Relaxed point defects in Cu2HgSiTe2Se2 (C2)

Each is one defect in a periodic cell, named by the atoms that it adds and removes. Nearby atoms may have rearranged, and its site needn't be the most stable one. Unless it was free, the lattice is the bulk crystal's, which may come from another functional.

One interstitial C atom (CCu12Hg6Se12Si6Te12, charge +2), loosely relaxed in HSE06:
49
Lattice="-3.6692 8.8982 -5.2832 3.6692 8.8982 5.2832 5.3229 0 -10.552" pbc="T T T"
C 1.668 10.241 -13.169
Cu 2.8 11.597 -12.335
Cu 2.875 5.892 -12.056
Te 1.112 7.578 -11.235
Hg 5.297 8.944 -10.494
Hg 5.233 14.875 -10.484
Te 3.083 4.664 -9.778
Te 3.139 10.574 -9.84
Cu 1.429 8.823 -9.035
Se 5.861 13.234 -8.475
Se 5.873 7.295 -8.435
Se -0.431 10.257 -8.427
Si 4.005 6.098 -7.916
Si 3.979 12.046 -7.945
Si 3.878 0.209 -7.69
Se 2.111 13.226 -7.367
Se 2.135 7.278 -7.341
Cu 0.259 5.868 -6.71
Cu 6.516 8.838 -6.708
Cu 0.216 11.819 -6.721
Te 4.85 4.573 -6.084
Te -1.601 7.559 -6.041
Te 4.824 10.642 -6.037
Hg 2.902 8.823 -5.292
Hg 2.637 14.812 -5.258
Hg 2.675 3.039 -5.198
Te 0.783 10.568 -4.574
Te 0.542 4.648 -4.489
Te 6.88 7.718 -4.428
Cu -0.748 8.678 -3.91
Se -2.504 10.426 -3.911
Cu 5.201 5.842 -3.836
Cu 5.006 11.81 -3.736
Se 3.303 7.264 -3.182
Se 3.144 13.242 -3.115
Si 1.398 6.116 -2.651
Si 1.356 0.176 -2.646
Si 1.296 11.993 -2.574
Se -0.5 7.263 -2.048
Se 5.675 10.308 -1.975
Se -0.646 13.147 -2.042
Cu 3.85 8.806 -1.428
Te 2.184 4.701 -0.738
Te 2.105 10.543 -0.703
Hg -0.24 3.442 -0.596
Te 4.209 7.572 0.796
Cu 2.422 11.825 1.485
Cu 2.432 5.867 1.552
Se 3.092 10.21 3.161

One interstitial C atom (CCu12Hg6Se12Si6Te12, charge +1, atomic moments summing to 0.7 μB), loosely relaxed in HSE06:
49
Lattice="-3.6692 8.8982 -5.2832 3.6692 8.8982 5.2832 5.3229 0 -10.552" pbc="T T T"
C 1.64 10.302 -13.13
Cu 2.65 11.616 -12.152
Cu 2.886 5.887 -12.029
Te 1.116 7.575 -11.226
Hg 5.272 14.844 -10.579
Hg 5.299 8.946 -10.507
Te 3.097 4.654 -9.752
Te 3.162 10.569 -9.782
Cu 1.425 8.83 -9.026
Se 5.888 7.276 -8.456
Se 5.861 13.254 -8.469
Se -0.443 10.27 -8.447
Si 4.018 6.1 -7.896
Si 3.999 12.046 -7.916
Si 3.917 0.203 -7.708
Se 2.124 13.23 -7.359
Se 2.14 7.276 -7.341
Cu 0.287 5.82 -6.767
Cu 6.556 8.801 -6.723
Cu 0.227 11.821 -6.733
Te -1.542 7.511 -6.097
Te 4.818 4.657 -5.997
Te 4.863 10.608 -6.042
Hg 2.863 8.864 -5.294
Hg 2.669 3.049 -5.235
Hg 2.655 14.817 -5.239
Te 0.734 10.556 -4.573
Te 0.537 4.663 -4.496
Te 6.94 7.699 -4.438
Se -2.61 10.412 -3.976
Cu -0.834 8.676 -3.946
Cu 5.209 5.925 -3.773
Cu 5.042 11.75 -3.754
Se 3.284 7.309 -3.166
Se 3.176 13.186 -3.154
Si 1.389 6.14 -2.655
Si 1.366 0.162 -2.648
Si 1.295 12 -2.596
Se -0.515 7.284 -2.062
Se -0.639 13.124 -2.056
Se 5.691 10.279 -1.972
Cu 3.84 8.83 -1.399
Te 2.175 4.701 -0.763
Te 2.101 10.571 -0.704
Hg -0.237 3.421 -0.584
Te 4.206 7.566 0.793
Cu 2.444 5.833 1.54
Cu 2.418 11.848 1.489
Se 3.1 10.207 3.135

One interstitial C atom (CCu12Hg6Se12Si6Te12), loosely relaxed in HSE06:
49
Lattice="-3.6692 8.8982 -5.2832 3.6692 8.8982 5.2832 5.3229 0 -10.552" pbc="T T T"
C 1.837 9.953 -13.998
Se 3.076 10.17 -12.647
Cu 2.978 5.959 -12.033
Cu 3.271 12.335 -11.592
Te 1.145 7.629 -11.362
Hg 5.306 14.821 -10.453
Hg 5.286 2.684 -10.159
Te 3.267 4.643 -9.857
Te 3.28 10.595 -9.652
Cu 1.402 8.868 -9.119
Se -0.487 10.243 -8.461
Se 5.856 7.307 -8.437
Se 5.882 13.234 -8.379
Si 4.059 0.068 -8.109
Si 3.986 6.072 -7.941
Si 3.985 12.079 -7.784
Se 2.11 7.293 -7.417
Se 2.076 13.25 -7.334
Cu 6.556 8.906 -6.761
Cu 0.18 11.846 -6.759
Cu 0.225 5.906 -6.746
Te -1.618 7.629 -6.075
Te 4.717 4.598 -6.03
Te 4.762 10.568 -5.946
Hg 2.624 2.838 -5.349
Hg 2.654 8.846 -5.26
Hg 2.701 14.941 -5.308
Te 0.551 4.577 -4.593
Te 6.786 7.508 -4.613
Te 0.532 10.553 -4.567
Cu -1.653 9.103 -4.055
Cu 5.016 5.825 -3.801
Cu 5.132 11.898 -3.785
Se 3.172 7.228 -3.15
Se 3.224 13.259 -3.211
Si 1.247 0.191 -2.697
Si 1.295 5.998 -2.653
Si 1.345 12.053 -2.693
Se -0.518 7.32 -2.255
Se 5.856 10.2 -2.223
Se -0.367 13.484 -2.226
Cu 3.897 8.912 -1.554
Te 2.082 10.581 -0.796
Te 1.948 4.504 -0.739
Hg 0.033 8.805 -0.046
Te 4.206 7.65 0.659
Cu 2.372 5.975 1.281
Cu 2.397 11.826 1.434
Se 3.096 10.308 3.168

One interstitial C atom (CCu12Hg6Se12Si6Te12, charge -1, atomic moments summing to 0.7 μB), loosely relaxed in HSE06:
49
Lattice="-3.6692 8.8982 -5.2832 3.6692 8.8982 5.2832 5.3229 0 -10.552" pbc="T T T"
C 1.835 9.88 -14.075
Se 3.003 10.182 -12.612
Cu 2.994 5.981 -12.005
Cu 3.235 12.357 -11.678
Te 1.158 7.669 -11.371
Hg 5.25 8.89 -10.615
Hg 5.325 14.844 -10.412
Hg 5.303 2.653 -10.16
Te 3.276 4.648 -9.842
Te 3.243 10.687 -9.635
Cu 1.421 8.89 -9.112
Se 5.839 7.316 -8.481
Se -0.488 10.245 -8.461
Se 5.901 13.235 -8.348
Si 4.06 0.094 -8.148
Si 3.986 6.084 -7.934
Si 4.007 12.073 -7.744
Se 2.114 7.308 -7.409
Se 2.095 13.251 -7.302
Cu 0.248 5.879 -6.769
Cu 6.575 8.86 -6.778
Cu 0.204 11.833 -6.739
Te -1.582 7.595 -6.106
Te 4.709 4.617 -6.016
Te 4.8 10.542 -5.932
Hg 2.628 2.825 -5.37
Hg 2.642 8.877 -5.255
Hg 2.75 14.967 -5.294
Te 0.567 4.574 -4.59
Te 6.766 7.489 -4.61
Te 0.514 10.538 -4.548
Cu -1.694 9.06 -4.068
Cu 5 5.819 -3.77
Cu 5.158 11.878 -3.791
Se 3.24 13.237 -3.225
Se 3.162 7.229 -3.139
Si 1.258 0.167 -2.701
Si 1.344 12.058 -2.705
Si 1.29 5.991 -2.638
Se -0.508 7.323 -2.26
Se 5.829 10.189 -2.212
Se -0.341 13.507 -2.211
Cu 3.873 8.916 -1.54
Te 2.061 10.587 -0.798
Te 1.954 4.489 -0.738
Te 4.208 7.635 0.654
Cu 2.368 5.965 1.285
Cu 2.408 11.826 1.429
Se 3.1 10.28 3.144

One interstitial C atom (CCu12Hg6Se12Si6Te12, charge +4), loosely relaxed in HSE06:
49
Lattice="-3.6692 8.8982 -5.2832 3.6692 8.8982 5.2832 5.3229 0 -10.552" pbc="T T T"
Se 2.193 10.379 -13.858
Cu 2.82 6.017 -12.078
Cu 2.805 11.748 -12.005
Te 1.186 7.862 -11.305
Hg 5.226 3.128 -10.614
Hg 5.377 8.84 -10.429
Hg 5.19 14.745 -10.433
Te 3.161 4.785 -9.848
Te 3.24 10.484 -9.835
Cu 1.416 8.888 -8.953
Se -0.495 10.278 -8.465
Se 5.974 7.297 -8.375
Se 5.854 13.205 -8.379
Si 4.003 0.294 -7.983
Si 4.037 6.115 -7.904
Si 4.006 11.911 -7.942
Se 1.979 12.969 -7.536
Se 2.138 7.28 -7.338
Cu -0.012 6.069 -6.755
Cu 6.515 8.924 -6.686
Cu 0.045 11.763 -6.674
Hg 2.97 14.968 -6.428
Te 4.797 4.634 -6.036
Te 4.727 10.59 -5.944
Te -1.67 7.658 -5.777
Hg 2.711 8.814 -5.252
Hg 2.648 3.109 -5.244
Te 0.491 4.731 -4.581
Te 6.855 7.643 -4.516
Te 0.553 10.486 -4.542
Te 1.071 15.989 -4.052
Cu 5.147 5.86 -3.827
Cu 5.277 11.878 -3.803
Cu -1.259 8.93 -3.614
Se 2.984 13.254 -3.282
Se 3.258 7.235 -3.163
C 2.516 14.998 -3.016
Si 1.306 6.147 -2.641
Si 1.355 0.225 -2.476
Si 1.093 11.831 -2.547
Se -0.538 7.344 -2.022
Se 5.792 10.361 -2.042
Se -0.637 13.174 -2.028
Cu 3.796 9.11 -1.895
Te 2.085 4.681 -0.754
Te 2.129 10.55 -0.669
Cu 2.414 5.792 1.508
Cu 2.456 11.895 1.496
Se 3.095 10.259 3.156

One interstitial C atom (CCu12Hg6Se12Si6Te12, charge -2), loosely relaxed in HSE06:
49
Lattice="-3.6692 8.8982 -5.2832 3.6692 8.8982 5.2832 5.3229 0 -10.552" pbc="T T T"
C 1.93 9.909 -13.993
Se 2.898 11.502 -13.595
Si 0.5 9.114 -13.226
Cu 3.011 5.845 -11.788
Cu 3.235 12.382 -11.47
Te 1.207 7.628 -11.276
Hg 4.852 1.494 -10.641
Te 3.515 4.396 -9.779
Te 3.299 10.595 -9.726
Cu 1.445 8.911 -9.074
Se 5.877 7.256 -8.485
Se -0.46 10.303 -8.494
Se 5.877 13.288 -8.302
Si 4.034 5.997 -7.952
Si 4.024 12.013 -7.811
Se 2.187 7.265 -7.445
Se 2.067 13.124 -7.299
Cu 0.311 5.83 -6.889
Cu 6.476 8.729 -6.684
Cu 0.046 11.843 -6.616
Te -1.376 7.683 -6.18
Te 4.781 10.521 -5.952
Te 4.755 4.812 -5.838
Hg 2.695 3.007 -5.358
Hg 2.363 9.125 -5.383
Hg 2.808 14.821 -5.32
Te 0.585 4.701 -4.591
Te 6.856 7.541 -4.395
Te 0.223 10.543 -4.379
Cu -1.923 8.621 -3.806
Cu 5.237 11.814 -3.782
Cu 4.997 5.959 -3.543
Se 3.259 13.137 -3.263
Se 3.124 7.409 -3.196
Si 1.289 12.096 -2.67
Si 1.358 6.097 -2.613
Se -0.593 7.293 -2.187
Se 5.865 10.225 -2.071
Se -0.269 13.604 -1.997
Cu 3.896 8.911 -1.486
Te 1.765 4.515 -0.764
Te 2.092 10.624 -0.788
Hg 0.008 8.862 -0.089
Hg 0.216 15.111 0.273
Te 4.267 7.472 0.593
Cu 2.402 5.819 1.349
Cu 2.362 12.022 1.329
Si 5.041 8.984 2.428
Se 3.026 10.084 2.693
